Relaxed crystal structures

HoOCl (P4/nmm), relaxed in PBE:
{"group": "P4/nmm", "origin": 2, "cell": {"a": 3.88, "c": 6.769}, "sites": [["Ho", "2c", 0.25, 0.25, 0.1649], ["O", "2a", 0.75, 0.25, 0], ["Cl", "2c", 0.25, 0.25, 0.6307]]}

HoOBr (P4/nmm), relaxed in PBE:
{"group": "P4/nmm", "origin": 2, "cell": {"a": 3.826, "c": 9.475}, "sites": [["Ho", "2c", 0.25, 0.25, 0.1191], ["O", "2a", 0.75, 0.25, 0], ["Br", "2c", 0.25, 0.25, 0.7033]]}

SrIF (P4/nmm), relaxed in PBE:
{"group": "P4/nmm", "origin": 2, "cell": {"a": 4.256, "c": 10.038}, "sites": [["Sr", "2c", 0.25, 0.25, 0.136], ["F", "2a", 0.75, 0.25, 0], ["I", "2c", 0.25, 0.25, 0.6972]]}

TbOBr (P4/nmm), relaxed in PBE:
{"group": "P4/nmm", "origin": 2, "cell": {"a": 3.868, "c": 9.433}, "sites": [["Tb", "2c", 0.25, 0.25, 0.1219], ["O", "2a", 0.75, 0.25, 0], ["Br", "2c", 0.25, 0.25, 0.7002]]}

NdOBr (P4/nmm), relaxed in PBE:
{"group": "P4/nmm", "origin": 2, "cell": {"a": 4.007, "c": 9.194}, "sites": [["Nd", "2c", 0.25, 0.25, 0.1316], ["O", "2a", 0.75, 0.25, 0], ["Br", "2c", 0.25, 0.25, 0.6876]]}

TbOCl (P4/nmm), relaxed in PBE:
{"group": "P4/nmm", "origin": 2, "cell": {"a": 3.932, "c": 6.747}, "sites": [["Tb", "2c", 0.25, 0.25, 0.1677], ["O", "2a", 0.75, 0.25, 0], ["Cl", "2c", 0.25, 0.25, 0.6285]]}
